Relaxed crystal structures

CoRu3 (P63/mmc), relaxed in revTPSS:
{"group": "P6_3/mmc", "cell": {"a": 5.268, "c": 4.171}, "sites": [["Co", "2c", "1/3", "2/3", 0.25], ["Ru", "6h", 0.8299, 0.6598, 0.25]]}
